Relaxed structures from a DFT study of Fe on Ge's site in GeSi3 (P-4m2)

They can include metastable forms and reference structures, such as a clean host or a free molecule. Learned potentials proposed many of the starting structures, and made any amorphous part.

A periodic cell (FeGe11Si36, charge -2), relaxed in r2SCAN:
48
Lattice="-3.8855 -7.7711 -5.4926 3.8855 -7.7711 5.4926 -7.7711 3.8855 5.4926" pbc="T T T"
Si -2.008 -9.693 -2.764
Si -5.859 -5.806 -2.709
Si -2.01 -5.812 -2.743
Si -1.915 -11.653 -1.427
Si -5.866 -7.762 -1.393
Si -1.93 -7.759 -1.403
Si -5.889 -3.861 -1.371
Si -1.948 -3.875 -1.391
Ge 0.006 -11.767 0.039
Ge -3.889 -7.757 -0.016
Ge -0.002 -7.781 0.026
Ge -7.894 -3.878 -0.021
Ge -3.911 -3.869 0.022
Fe -11.433 -3.812 0.003
Ge -0.015 -3.786 0.047
Si -0.058 -1.659 1.314
Si -0.093 -13.831 1.418
Si 0.049 -9.753 1.429
Si -3.867 -9.712 1.367
Si -7.824 -5.817 1.397
Si -3.894 -5.831 1.409
Si 0.039 -5.811 1.426
Si -7.838 -1.947 1.395
Si -3.904 -1.921 1.415
Si -5.813 -9.727 2.682
Si -1.929 -9.718 2.741
Si -5.864 -5.842 2.741
Si -1.93 -5.828 2.749
Si -5.878 -1.936 2.734
Si -1.936 -1.925 2.739
Si 1.985 -5.879 2.806
Si -5.961 -11.699 3.957
Si -5.842 -7.81 4.065
Si -1.881 -7.78 4.083
Si -5.846 -3.888 4.079
Si -1.936 -3.878 4.077
Si -5.876 0.017 4.07
Si 2.282 -7.79 4.278
Ge 0.132 -7.799 5.443
Ge -3.873 -7.795 5.454
Ge -3.89 -3.899 5.479
Ge 0.024 -3.904 5.476
Ge -3.932 0.005 5.491
Si -3.898 -5.863 6.863
Si 0.022 -5.867 6.856
Si -3.901 -1.942 6.874
Si -1.925 -5.859 8.149
Si -5.78 -5.794 8.288

A periodic cell (FeGe11Si36, charge -2, atomic moments summing to 1.7 μB), relaxed in r2SCAN:
48
Lattice="-3.8855 -7.7711 -5.4926 3.8855 -7.7711 5.4926 -7.7711 3.8855 5.4926" pbc="T T T"
Si -1.956 -9.711 -2.743
Si -5.813 -5.828 -2.745
Si -1.959 -5.819 -2.749
Si -1.931 -11.674 -1.426
Si -5.848 -7.764 -1.395
Si -1.924 -7.765 -1.407
Si -5.827 -3.884 -1.397
Si -1.926 -3.866 -1.417
Ge -0.007 -11.774 0.018
Ge -3.88 -7.765 -0.009
Ge -0.003 -7.771 0.015
Ge -7.799 -3.883 -0.035
Ge -3.872 -3.87 -0.001
Ge 0.001 -3.772 0.017
Si -0.006 -13.823 1.387
Si 0.009 -9.762 1.386
Si -3.887 -9.715 1.387
Si -7.783 -5.813 1.399
Si -3.886 -5.825 1.397
Si 0.002 -5.783 1.381
Si -7.782 -1.953 1.392
Si -3.876 -1.922 1.398
Si 0.013 -1.715 1.373
Si -5.817 -9.751 2.746
Si -1.938 -9.722 2.738
Si 1.936 -9.695 2.743
Si 1.925 -5.852 2.744
Si -5.838 -5.836 2.748
Si -1.939 -5.825 2.743
Si -5.832 -1.934 2.739
Si -1.918 -1.931 2.744
Si -5.938 -11.67 4.144
Si -5.847 -7.799 4.076
Si -1.94 -7.777 4.084
Si 2.052 -7.771 4.136
Si -5.833 -3.883 4.086
Si -1.941 -3.882 4.086
Si -5.839 0.018 4.078
Ge 0.036 -7.777 5.446
Ge -3.895 -7.777 5.48
Ge -3.885 -3.893 5.497
Ge 0.016 -3.898 5.486
Ge -3.902 0 5.506
Si 0.008 -5.851 6.882
Si -3.883 -5.843 6.899
Si -3.891 -1.946 6.903
Si -1.922 -5.805 8.231
Fe -3.89 -3.878 10.949

A periodic cell (FeGe11Si36, charge -2, atomic moments summing to 3.1 μB), relaxed in r2SCAN:
48
Lattice="-3.8855 -7.7711 -5.4926 3.8855 -7.7711 5.4926 -7.7711 3.8855 5.4926" pbc="T T T"
Si -1.969 -9.735 -2.757
Si -5.799 -5.816 -2.763
Si -1.966 -5.818 -2.755
Si -1.932 -11.674 -1.411
Si -5.83 -7.769 -1.425
Si -1.936 -7.775 -1.429
Si -5.825 -3.884 -1.406
Si -1.922 -3.881 -1.412
Ge -0.014 -11.679 0.032
Ge -7.768 -7.768 -0.003
Ge -3.88 -7.767 -0.013
Ge -0.008 -7.769 -0.002
Fe -11.649 -3.886 0.004
Ge -7.782 -3.88 -0.028
Ge -3.873 -3.874 -0.007
Ge 0.001 -3.867 0.025
Si 0.007 -13.68 1.355
Si -3.89 -9.711 1.392
Si 0.008 -9.716 1.393
Si -7.783 -5.817 1.396
Si -3.886 -5.824 1.393
Si 0.005 -5.828 1.393
Si -7.785 -1.95 1.398
Si -3.879 -1.93 1.393
Si 0.005 -1.867 1.351
Si -1.94 -9.709 2.742
Si -5.836 -5.831 2.745
Si -1.943 -5.831 2.745
Si -5.83 -1.933 2.738
Si -1.918 -1.948 2.727
Si -5.823 -9.734 2.755
Si 1.938 -9.698 2.758
Si 1.932 -5.861 2.759
Si -5.905 -11.651 4.134
Si -5.852 -7.78 4.086
Si -1.954 -7.773 4.092
Si 2.036 -7.785 4.132
Si -5.829 -3.881 4.084
Si -1.95 -3.882 4.083
Si -5.835 0.011 4.083
Ge -3.903 -7.771 5.494
Ge 0.024 -7.773 5.451
Ge -3.888 -3.891 5.505
Ge 0.003 -3.895 5.49
Si -3.884 -5.839 6.908
Si 0.009 -5.847 6.887
Si -3.89 -1.937 6.9
Si -1.924 -5.804 8.247

A periodic cell (FeGe11Si36), relaxed in r2SCAN:
48
Lattice="-3.8855 -7.7711 -5.4926 3.8855 -7.7711 5.4926 -7.7711 3.8855 5.4926" pbc="T T T"
Fe -3.88 -7.779 -5.456
Si -5.822 -5.853 -2.77
Si -1.942 -11.665 -1.422
Si -5.833 -7.784 -1.416
Si -1.949 -7.789 -1.417
Si -5.848 -3.906 -1.418
Si -1.962 -3.906 -1.428
Ge -3.892 -7.787 -0.004
Ge -7.819 -3.906 -0.012
Ge -3.899 -3.899 -0.006
Si -0.008 -13.704 1.322
Si -0.009 -1.866 1.316
Si -3.89 -9.732 1.405
Si 0.015 -9.728 1.416
Si -7.774 -5.844 1.392
Si -3.881 -5.845 1.393
Si 0.016 -5.843 1.413
Si -7.769 -1.96 1.386
Si -3.885 -1.951 1.388
Si -1.938 -9.732 2.742
Si -9.731 -5.832 2.71
Si -5.827 -5.84 2.735
Si -1.935 -5.839 2.74
Si -9.727 -1.972 2.705
Si -5.828 -1.958 2.731
Si -1.935 -1.945 2.719
Si -5.842 -9.738 2.757
Si -5.813 -7.786 4.071
Si -1.91 -7.786 4.08
Si -5.822 -3.899 4.077
Si -1.928 -3.892 4.074
Si -5.835 -0.011 4.067
Si -5.986 -11.667 4.167
Si 2.106 -7.782 4.184
Ge -7.76 -7.799 5.465
Ge -3.864 -7.79 5.479
Ge 0.048 -7.777 5.492
Ge -7.77 -3.899 5.477
Ge -3.875 -3.893 5.482
Ge 0.01 -3.897 5.49
Ge -7.781 0 5.459
Ge -3.894 -0.011 5.479
Si -3.884 -5.844 6.878
Si -0.012 -5.831 6.903
Si -3.881 -1.95 6.883
Si -1.967 -5.827 8.247
Si -5.804 -5.835 8.251
Si -5.802 -1.96 8.25

A periodic cell (FeGe11Si36, atomic moments summing to 2 μB), relaxed in r2SCAN:
48
Lattice="-3.8855 -7.7711 -5.4926 3.8855 -7.7711 5.4926 -7.7711 3.8855 5.4926" pbc="T T T"
Fe -3.869 -7.774 -5.438
Si -1.942 -9.732 -2.709
Si -5.836 -5.807 -2.718
Si -1.945 -5.819 -2.717
Si -1.923 -11.689 -1.394
Si -5.837 -7.76 -1.396
Si -1.933 -7.775 -1.392
Si -5.898 -3.868 -1.375
Si -1.961 -3.866 -1.384
Ge -3.872 -11.662 -0.001
Ge -3.887 -7.759 0.001
Ge -7.896 -3.881 0.002
Ge -3.919 -3.876 0.01
Si -3.876 -9.711 1.387
Si 0.01 -9.743 1.399
Si -7.801 -5.824 1.404
Si -3.886 -5.824 1.404
Si 0.005 -5.801 1.391
Si -7.796 -1.939 1.401
Si -3.871 -1.935 1.406
Si -0.004 -13.666 1.459
Si 0.002 -1.88 1.455
Si -5.84 -9.704 2.698
Si -1.935 -9.72 2.743
Si -5.84 -5.833 2.733
Si -1.931 -5.822 2.741
Si -5.837 -1.935 2.728
Si -1.945 -1.945 2.776
Si -5.985 -11.652 4.029
Si -5.815 -7.787 4.066
Si -1.878 -7.773 4.077
Si 2.112 -7.782 4.053
Si -5.833 -3.887 4.066
Si -1.944 -3.898 4.104
Si -5.842 0.019 4.059
Ge -7.746 -7.847 5.491
Ge -3.852 -7.793 5.459
Ge 0.114 -7.78 5.472
Ge -7.762 -3.883 5.493
Ge -3.9 -3.893 5.486
Ge -3.905 0.019 5.477
Ge -7.772 0.07 5.48
Si -3.884 -5.858 6.857
Si 0.024 -5.839 6.879
Si -3.897 -1.929 6.856
Si -5.81 -5.851 8.212
Si -1.941 -5.832 8.186
Si -5.821 -1.941 8.212

A periodic cell (FeGe11Si36, atomic moments summing to 3.3 μB), relaxed in r2SCAN:
48
Lattice="-3.8855 -7.7711 -5.4926 3.8855 -7.7711 5.4926 -7.7711 3.8855 5.4926" pbc="T T T"
Si -5.837 -5.832 -2.734
Si -1.945 -11.675 -1.415
Si -5.84 -7.77 -1.384
Si -1.933 -7.769 -1.394
Si -5.831 -3.878 -1.399
Si -1.953 -3.867 -1.405
Ge -3.882 -7.765 -0.001
Ge -7.784 -3.887 -0.012
Ge -3.89 -3.878 0.006
Si -0.007 -13.664 1.442
Si -3.885 -9.72 1.387
Si 0.004 -9.737 1.403
Si -7.773 -5.823 1.402
Si -3.886 -5.827 1.399
Si -0.001 -5.806 1.399
Si -7.773 -1.944 1.393
Si -3.885 -1.93 1.397
Si 0.005 -1.873 1.432
Si -5.825 -9.725 2.729
Si -1.944 -9.72 2.735
Si -5.83 -5.831 2.743
Si -1.943 -5.826 2.741
Si -5.831 -1.939 2.737
Si -9.705 -5.824 2.757
Si -9.705 -1.941 2.751
Si -1.949 -1.933 2.754
Si -5.865 -11.664 4.094
Si -5.825 -7.788 4.072
Si -1.939 -7.777 4.078
Si 1.98 -7.768 4.098
Si -5.822 -3.885 4.079
Si -1.941 -3.89 4.086
Si -5.827 0.009 4.075
Fe -7.768 -11.65 5.481
Ge -7.769 -7.833 5.471
Ge -3.884 -7.779 5.478
Ge 0.012 -7.773 5.469
Ge -7.76 -3.883 5.485
Ge -3.882 -3.892 5.488
Ge 0.006 -3.892 5.482
Ge -3.9 0.002 5.503
Ge -7.771 0.062 5.468
Si -3.883 -5.841 6.884
Si 0.004 -5.833 6.883
Si -3.888 -1.95 6.888
Si -5.824 -5.828 8.225
Si -1.935 -5.827 8.22
Si -5.833 -1.945 8.224

A periodic cell (FeGe11Si36, charge -4), relaxed in r2SCAN:
48
Lattice="-3.8855 -7.7711 -5.4926 3.8855 -7.7711 5.4926 -7.7711 3.8855 5.4926" pbc="T T T"
Si -1.966 -9.724 -2.752
Si -5.779 -5.841 -2.782
Si -1.987 -5.827 -2.759
Si -1.927 -11.694 -1.433
Si -5.837 -7.774 -1.423
Si -1.914 -7.773 -1.425
Si -5.818 -3.892 -1.414
Si -1.9 -3.864 -1.428
Ge -0.022 -11.832 0.043
Ge -7.762 -7.787 0.017
Ge -3.875 -7.781 -0.015
Ge -0.008 -7.78 0.015
Ge -7.775 -3.881 -0.03
Ge -3.865 -3.878 -0.02
Ge 0.018 -3.75 0.042
Si 0.004 -13.97 1.32
Si 0.065 -1.611 1.312
Si 0.014 -9.786 1.37
Si -3.905 -9.744 1.383
Si -7.777 -5.817 1.401
Si -3.886 -5.833 1.384
Si -0.004 -5.784 1.369
Si -7.786 -1.968 1.415
Si -3.862 -1.932 1.386
Si -1.943 -9.734 2.73
Si -1.948 -5.842 2.739
Si -5.818 -1.936 2.745
Si -1.87 -1.93 2.697
Si -5.819 -9.801 2.776
Si 1.928 -9.678 2.755
Si -5.835 -5.861 2.751
Si 1.912 -5.88 2.751
Si -5.864 -7.822 4.085
Si -1.971 -7.791 4.07
Si -5.832 -3.896 4.087
Si -1.955 -3.885 4.055
Si -5.829 0.012 4.086
Si -5.963 -11.694 4.236
Si 2.034 -7.771 4.156
Ge 0.016 -7.797 5.431
Ge -3.907 -7.785 5.492
Ge -3.88 -3.909 5.498
Ge 0.003 -3.925 5.468
Si 0.004 -5.872 6.879
Si -3.887 -5.847 6.921
Si -3.89 -1.964 6.917
Si -1.916 -5.789 8.256
Fe -3.928 -3.903 10.857

A periodic cell (FeGe11Si36, charge -3, atomic moments summing to 1 μB), relaxed in r2SCAN:
48
Lattice="-3.8855 -7.7711 -5.4926 3.8855 -7.7711 5.4926 -7.7711 3.8855 5.4926" pbc="T T T"
Si -5.768 -5.841 -2.763
Si -1.959 -5.831 -2.753
Si -1.948 -9.732 -2.741
Si -1.921 -11.699 -1.428
Si -5.838 -7.775 -1.406
Si -1.915 -7.781 -1.415
Si -5.825 -3.901 -1.4
Si -1.912 -3.867 -1.431
Ge -0.008 -11.824 0.029
Ge -3.875 -7.785 -0.006
Ge 0 -7.782 0.005
Ge -7.809 -3.891 -0.043
Ge -3.863 -3.878 -0.011
Ge 0.007 -3.753 0.023
Si 0.036 -13.925 1.343
Si -0.006 -5.779 1.349
Si 0.071 -1.656 1.344
Si 0.002 -9.789 1.355
Si -3.901 -9.74 1.4
Si -7.772 -5.818 1.4
Si -3.879 -5.834 1.391
Si -7.77 -1.971 1.399
Si -3.846 -1.932 1.395
Si -1.935 -9.739 2.734
Si -5.829 -5.856 2.747
Si -1.932 -5.838 2.737
Si 1.911 -5.848 2.709
Si -5.809 -1.937 2.737
Si -1.869 -1.938 2.725
Si -5.829 -9.804 2.783
Si 1.987 -7.77 4.037
Si -5.853 -7.82 4.075
Si -1.951 -7.792 4.08
Si -5.82 -3.895 4.08
Si -1.934 -3.889 4.074
Si -5.833 0.013 4.077
Si -6.046 -11.688 4.271
Ge 0.033 -7.783 5.443
Fe 3.73 -7.796 5.42
Ge -3.901 -7.789 5.485
Ge -3.872 -3.902 5.495
Ge 0.019 -3.917 5.484
Ge -3.886 -0.006 5.503
Si -3.873 -5.852 6.904
Si 0.018 -5.86 6.898
Si -3.881 -1.952 6.902
Si -5.849 -5.825 8.207
Si -1.921 -5.783 8.264

A periodic cell (FeGe11Si36, charge -3, atomic moments summing to 2.4 μB), relaxed in r2SCAN:
48
Lattice="-3.8855 -7.7711 -5.4926 3.8855 -7.7711 5.4926 -7.7711 3.8855 5.4926" pbc="T T T"
Si -1.98 -9.748 -2.765
Si -5.79 -5.83 -2.771
Si -1.978 -5.812 -2.76
Si -1.92 -11.689 -1.419
Si -5.83 -7.784 -1.437
Si -1.93 -7.779 -1.448
Si -5.838 -3.904 -1.402
Si -1.911 -3.885 -1.414
Ge -0.012 -11.707 0.044
Ge -3.873 -7.779 -0.028
Ge -0.013 -7.771 -0.005
Ge -7.814 -3.89 -0.041
Ge -3.872 -3.879 -0.014
Ge 0.002 -3.835 0.041
Si 0.009 -13.74 1.333
Si 0.012 -1.789 1.317
Si -3.89 -9.722 1.38
Si 0.008 -9.728 1.38
Si -7.789 -5.826 1.391
Si -3.886 -5.836 1.384
Si 0.009 -5.819 1.382
Si -7.791 -1.969 1.399
Si -3.868 -1.938 1.396
Si -1.941 -9.731 2.736
Si -5.839 -5.857 2.74
Si -1.94 -5.853 2.739
Si -1.896 -1.973 2.724
Si -5.828 -1.947 2.735
Si -5.814 -9.77 2.757
Si 1.931 -9.704 2.752
Si 1.932 -5.882 2.756
Si -5.859 -7.807 4.082
Si -1.944 -7.796 4.09
Si 2.091 -7.799 4.142
Si -5.832 -3.901 4.077
Si -1.951 -3.907 4.084
Si -5.84 -0.001 4.082
Si -5.97 -11.681 4.157
Ge 0.054 -7.792 5.436
Ge -3.901 -7.791 5.487
Fe 3.882 -7.763 5.488
Ge -3.891 -3.904 5.504
Ge 0.013 -3.915 5.484
Ge -3.88 -0.011 5.486
Si -3.888 -5.856 6.903
Si 0.01 -5.869 6.881
Si -3.886 -1.949 6.903
Si -1.923 -5.815 8.242

A periodic cell (FeGe11Si36, charge -1, atomic moments summing to 1 μB), relaxed in r2SCAN:
48
Lattice="-3.8855 -7.7711 -5.4926 3.8855 -7.7711 5.4926 -7.7711 3.8855 5.4926" pbc="T T T"
Si -1.957 -9.725 -2.738
Si -5.825 -5.836 -2.731
Si -1.957 -5.829 -2.74
Si -1.917 -11.685 -1.417
Si -5.845 -7.778 -1.396
Si -1.93 -7.778 -1.404
Si -5.881 -3.893 -1.388
Si -1.956 -3.882 -1.399
Ge -3.883 -7.775 -0.008
Ge 0.002 -7.787 0.007
Fe -11.625 -3.892 0.016
Ge -7.889 -3.892 -0.027
Ge -3.911 -3.884 0.012
Ge -0.012 -3.805 0.012
Si -0.011 -13.781 1.409
Si 0.019 -9.768 1.395
Si -3.875 -9.728 1.381
Si -7.8 -5.829 1.39
Si -3.886 -5.84 1.402
Si 0.013 -5.812 1.394
Si -7.799 -1.957 1.385
Si -3.88 -1.936 1.404
Si -0.016 -1.781 1.401
Si -5.828 -9.734 2.702
Si -1.931 -9.739 2.737
Si -5.846 -5.843 2.734
Si -1.929 -5.842 2.743
Si -5.847 -1.946 2.726
Si -1.94 -1.955 2.761
Si -6.026 -11.67 4.057
Si -5.823 -7.805 4.059
Si -1.877 -7.796 4.077
Si 2.168 -7.792 4.109
Si -5.835 -3.895 4.072
Si -1.933 -3.905 4.092
Si -5.86 0.006 4.064
Ge -7.75 -7.884 5.499
Ge -3.857 -7.8 5.454
Ge 0.12 -7.789 5.46
Ge -3.889 -3.906 5.481
Ge 0.026 -3.912 5.486
Ge -3.915 0.002 5.476
Si -3.885 -5.867 6.861
Si 0.019 -5.856 6.884
Si -3.891 -1.944 6.86
Si -5.809 -5.848 8.226
Si -1.943 -5.839 8.195
Si -5.81 -1.964 8.228

A periodic cell (FeGe11Si36, charge -1, atomic moments summing to 2.6 μB), relaxed in r2SCAN:
48
Lattice="-3.8855 -7.7711 -5.4926 3.8855 -7.7711 5.4926 -7.7711 3.8855 5.4926" pbc="T T T"
Si -1.948 -9.71 -2.737
Si -5.818 -5.835 -2.742
Si -1.947 -5.837 -2.749
Si -1.935 -11.675 -1.417
Si -5.847 -7.766 -1.385
Si -1.926 -7.771 -1.395
Si -5.817 -3.883 -1.406
Si -1.933 -3.876 -1.415
Ge -0.007 -11.761 0.016
Ge -3.882 -7.764 -0.003
Ge 0.005 -7.768 0.009
Ge -7.764 -3.886 -0.018
Ge -3.875 -3.877 -0.002
Ge 0 -3.788 0.007
Si -0.005 -13.795 1.404
Si 0.006 -9.751 1.392
Si -3.887 -9.717 1.389
Si -7.778 -5.818 1.405
Si -3.889 -5.825 1.4
Si -0.002 -5.792 1.389
Si -7.775 -1.948 1.394
Si -3.883 -1.93 1.397
Si 0.01 -1.752 1.396
Si -5.823 -9.731 2.741
Si -1.94 -9.718 2.738
Si -1.943 -5.823 2.742
Si 1.926 -5.842 2.743
Si -5.831 -1.935 2.743
Si -1.932 -1.919 2.742
Si -5.836 -5.831 2.753
Si -5.858 -11.66 4.112
Si -5.845 -7.791 4.082
Si -1.951 -7.774 4.08
Si 1.974 -7.779 4.109
Si -5.827 -3.881 4.088
Si -1.937 -3.878 4.077
Si -5.836 0.014 4.082
Ge -3.896 -7.776 5.483
Ge 0 -7.774 5.465
Ge -3.877 -3.886 5.492
Ge 0.01 -3.891 5.483
Ge -3.904 0.002 5.509
Si -3.88 -5.838 6.892
Si 0.009 -5.838 6.884
Si -3.893 -1.946 6.9
Si -5.829 -5.828 8.23
Si -1.925 -5.818 8.228
Fe -3.885 -3.884 10.906

A periodic cell (FeGe23Si72, charge -1, atomic moments summing to 1 μB), relaxed in r2SCAN:
96
Lattice="7.7711 0 -10.9852 3.8855 11.6566 -5.4926 7.7711 3.8855 10.9852" pbc="T T T"
Si 9.739 9.742 -13.753
Si 9.724 7.781 -12.41
Si 9.704 11.665 -12.375
Si 13.604 11.662 -12.379
Fe 7.795 0.079 -10.99
Ge 7.779 3.81 -10.961
Ge 7.787 7.753 -11.01
Ge 11.653 7.769 -10.99
Ge 7.767 11.655 -10.979
Ge 11.655 11.657 -10.982
Si 7.77 5.799 -9.591
Si 11.655 5.828 -9.582
Si 7.77 9.697 -9.599
Si 11.65 9.717 -9.577
Si 15.552 13.597 -9.581
Si 7.755 1.815 -9.548
Si 9.699 1.95 -8.218
Si 5.827 1.957 -8.207
Si 5.831 5.831 -8.233
Si 9.708 5.82 -8.242
Si 9.702 9.708 -8.24
Si 13.597 9.712 -8.243
Si 5.812 3.895 -6.875
Si 9.717 3.892 -6.878
Si 5.81 7.78 -6.892
Si 9.706 7.766 -6.891
Si 13.599 7.772 -6.899
Si 5.663 11.599 -6.901
Si 9.664 11.655 -6.888
Si 13.593 11.66 -6.893
Ge 3.878 3.906 -5.469
Ge 7.766 3.889 -5.487
Ge 11.656 3.886 -5.483
Ge 7.759 7.773 -5.496
Ge 11.659 7.763 -5.493
Ge 3.879 7.854 -5.466
Ge 7.671 11.647 -5.514
Ge 11.632 11.654 -5.502
Ge 15.545 11.661 -5.496
Si 3.881 9.911 -4.168
Si 3.869 1.946 -4.073
Si 7.767 1.947 -4.078
Si 7.772 5.835 -4.084
Si 11.676 5.827 -4.074
Si 3.879 5.867 -4.087
Si 7.752 9.722 -4.09
Si 11.653 9.715 -4.09
Si 15.547 9.714 -4.095
Si 11.655 13.6 -4.091
Si 15.559 13.617 -4.096
Si 5.798 9.739 -2.768
Si 9.703 9.707 -2.757
Si 13.605 9.691 -2.753
Si 9.701 13.591 -2.762
Si 13.61 13.592 -2.762
Si 5.818 1.941 -2.74
Si 9.721 1.945 -2.748
Si 1.944 5.822 -2.745
Si 5.825 5.834 -2.745
Si 9.724 5.824 -2.748
Si 13.627 5.796 -2.731
Si 13.788 3.845 -1.377
Si 1.933 3.867 -1.4
Si 5.833 3.891 -1.395
Si 9.76 3.889 -1.395
Si 5.819 7.793 -1.414
Si 9.719 7.77 -1.401
Si 13.623 7.75 -1.398
Si 13.61 11.645 -1.419
Si 9.715 11.651 -1.41
Ge 3.881 3.876 0
Ge 7.796 3.886 -0.005
Ge 11.76 3.883 -0.029
Ge 7.769 7.78 -0.009
Ge 11.669 7.761 -0.005
Ge 11.666 11.647 -0.022
Ge 7.774 11.654 -0.003
Si 3.857 1.931 1.404
Si 7.778 5.836 1.401
Si 11.681 5.818 1.4
Si 7.78 9.721 1.409
Si 11.666 9.713 1.396
Si 11.658 13.586 1.384
Si 5.831 5.822 2.74
Si 9.731 5.826 2.734
Si 9.727 9.714 2.745
Si 9.723 13.597 2.733
Si 13.603 13.585 2.716
Si 5.822 3.88 4.087
Si 9.718 3.884 4.081
Si 9.726 7.774 4.088
Si 9.725 11.664 4.091
Ge 7.773 3.879 5.479
Ge 7.776 7.767 5.478
Si 7.772 5.834 6.884
Si 9.693 5.798 8.248

A periodic cell (FeGe23Si72, charge -2, atomic moments summing to 1.8 μB), relaxed in r2SCAN:
96
Lattice="7.7711 0 -10.9852 3.8855 11.6566 -5.4926 7.7711 3.8855 10.9852" pbc="T T T"
Si 9.778 9.732 -13.768
Si 9.718 7.781 -12.417
Si 13.608 11.65 -12.395
Si 9.704 11.656 -12.396
Ge 7.759 3.807 -10.95
Ge 7.785 7.753 -11.004
Ge 11.653 7.764 -10.992
Ge 7.775 11.655 -10.98
Ge 11.655 11.655 -10.996
Si 7.706 1.79 -9.6
Si 7.764 5.801 -9.601
Si 11.648 5.816 -9.588
Si 7.771 9.694 -9.605
Si 11.654 9.712 -9.588
Si 15.562 13.599 -9.572
Si 9.661 1.926 -8.262
Si 5.848 9.707 -8.257
Si 9.705 9.719 -8.251
Si 5.826 1.963 -8.214
Si 5.831 5.823 -8.237
Si 9.701 5.815 -8.245
Si 13.602 9.718 -8.244
Si 5.808 3.891 -6.878
Si 9.71 3.863 -6.908
Si 5.82 7.769 -6.909
Si 9.697 7.772 -6.916
Si 13.6 7.773 -6.9
Si 9.695 11.652 -6.887
Si 13.614 11.661 -6.894
Si 5.686 11.569 -6.844
Ge 3.878 3.901 -5.468
Ge 7.769 3.883 -5.494
Ge 11.646 3.884 -5.494
Ge 3.904 7.85 -5.464
Ge 7.761 7.772 -5.497
Ge 11.639 7.779 -5.517
Ge 7.711 11.636 -5.526
Ge 11.657 11.659 -5.502
Ge 15.565 11.671 -5.492
Si 3.858 1.941 -4.075
Si 7.767 1.936 -4.088
Si 7.765 5.827 -4.088
Si 11.646 5.845 -4.112
Si 3.877 5.862 -4.093
Si 7.77 9.715 -4.086
Si 11.662 9.715 -4.096
Si 15.552 9.718 -4.094
Si 3.97 9.883 -4.144
Si 11.658 13.6 -4.09
Si 15.578 13.626 -4.097
Si 9.711 5.826 -2.75
Si 13.571 5.833 -2.772
Si 9.715 9.708 -2.755
Si 13.62 13.609 -2.762
Si 1.922 1.877 -2.711
Si 5.816 1.935 -2.746
Si 9.718 1.949 -2.749
Si 1.947 5.814 -2.737
Si 5.819 5.828 -2.742
Si 5.834 9.693 -2.732
Si 13.607 9.709 -2.75
Si 1.912 3.852 -1.405
Si 5.812 3.88 -1.401
Si 9.728 3.888 -1.393
Si 13.726 3.956 -1.378
Si 5.844 7.764 -1.386
Si 9.722 7.769 -1.4
Si 13.613 7.763 -1.409
Si 9.716 11.651 -1.408
Si 13.607 11.661 -1.418
Ge 3.861 3.865 -0.003
Ge 7.768 3.885 -0.008
Ge 11.715 3.898 -0.04
Fe 15.534 3.9 -0.011
Ge 7.784 7.765 0.017
Ge 11.669 7.763 0.001
Ge 7.77 11.663 0
Ge 11.663 11.663 -0.006
Si 3.853 1.912 1.397
Si 7.778 5.819 1.414
Si 11.669 5.816 1.405
Si 7.785 9.72 1.409
Si 11.661 9.714 1.397
Si 11.658 13.595 1.409
Si 5.811 1.936 2.732
Si 5.823 5.823 2.744
Si 9.726 5.83 2.747
Si 9.728 9.738 2.759
Si 9.724 13.662 2.769
Si 5.825 3.877 4.088
Si 9.717 3.887 4.091
Si 9.721 7.781 4.089
Si 9.743 11.697 4.09
Ge 7.771 3.884 5.495
Ge 7.776 7.768 5.491
Si 7.767 5.83 6.902

A periodic cell (FeGe23Si72), relaxed in r2SCAN:
96
Lattice="7.7711 0 -10.9852 3.8855 11.6566 -5.4926 7.7711 3.8855 10.9852" pbc="T T T"
Si 9.718 7.784 -12.404
Si 9.709 11.658 -12.393
Si 13.609 11.658 -12.388
Ge 11.65 7.771 -10.989
Ge 11.657 11.656 -10.994
Si 7.772 1.824 -9.662
Si 7.772 5.81 -9.587
Si 11.655 5.821 -9.591
Si 7.762 9.714 -9.572
Si 11.652 9.715 -9.587
Si 15.548 13.61 -9.573
Si 9.702 1.925 -8.26
Si 9.714 5.824 -8.244
Si 9.711 9.707 -8.237
Si 13.595 9.713 -8.241
Si 13.6 13.597 -8.236
Si 5.832 3.874 -6.907
Si 9.703 3.875 -6.908
Si 5.826 7.765 -6.904
Si 9.711 7.762 -6.89
Si 13.602 7.771 -6.897
Si 9.689 11.654 -6.9
Si 13.591 11.653 -6.895
Si 5.701 11.653 -6.823
Ge 7.767 3.88 -5.496
Ge 11.655 3.88 -5.505
Ge 3.889 7.805 -5.496
Ge 7.765 7.774 -5.493
Ge 11.662 7.763 -5.489
Ge 7.729 11.657 -5.496
Ge 11.639 11.656 -5.496
Ge 15.543 11.661 -5.498
Si 3.888 9.835 -4.17
Si 3.876 1.938 -4.079
Si 7.771 1.937 -4.092
Si 3.889 5.842 -4.094
Si 7.774 5.826 -4.097
Si 11.66 5.813 -4.086
Si 7.767 9.718 -4.091
Si 11.655 9.712 -4.095
Si 15.542 9.718 -4.094
Si 11.655 13.599 -4.093
Si 15.544 13.599 -4.089
Si 5.832 5.832 -2.751
Si 5.817 9.732 -2.767
Si 9.712 9.714 -2.751
Si 13.599 9.713 -2.752
Si 17.498 13.62 -2.771
Si 5.826 1.944 -2.746
Si 9.717 5.828 -2.746
Si 13.613 5.813 -2.732
Si 13.598 13.601 -2.75
Si 1.941 3.884 -1.408
Si 5.834 3.889 -1.404
Si 9.738 3.885 -1.406
Si 5.816 7.78 -1.416
Si 9.717 7.773 -1.405
Si 13.599 7.767 -1.412
Si 9.714 11.656 -1.407
Si 13.599 11.655 -1.409
Si 13.723 3.888 -1.325
Ge 3.886 3.876 -0.004
Ge 7.786 3.887 -0.004
Ge 11.696 3.882 0.002
Fe 15.541 3.889 -0.001
Ge 15.539 7.738 -0.009
Ge 7.766 7.774 -0.013
Ge 11.661 7.764 0
Ge 7.78 11.662 0.009
Ge 11.657 11.654 -0.003
Ge 15.54 11.654 -0.006
Si 3.882 1.935 1.403
Si 7.767 5.83 1.395
Si 11.657 5.821 1.403
Si 7.768 9.71 1.399
Si 11.652 9.71 1.398
Si 11.653 13.591 1.406
Si 5.827 1.943 2.744
Si 5.825 5.83 2.741
Si 9.711 5.829 2.741
Si 13.61 5.812 2.723
Si 9.711 9.716 2.743
Si 13.596 9.705 2.737
Si 9.727 13.615 2.766
Si 13.58 13.607 2.764
Si 5.832 3.887 4.085
Si 9.707 3.887 4.087
Si 9.713 7.772 4.084
Si 9.718 11.66 4.085
Ge 7.769 3.882 5.5
Ge 11.651 3.883 5.493
Ge 7.773 7.773 5.493
Ge 11.652 7.769 5.49
Si 7.77 5.83 6.896
Si 9.714 9.717 8.234
Si 9.695 5.816 8.258
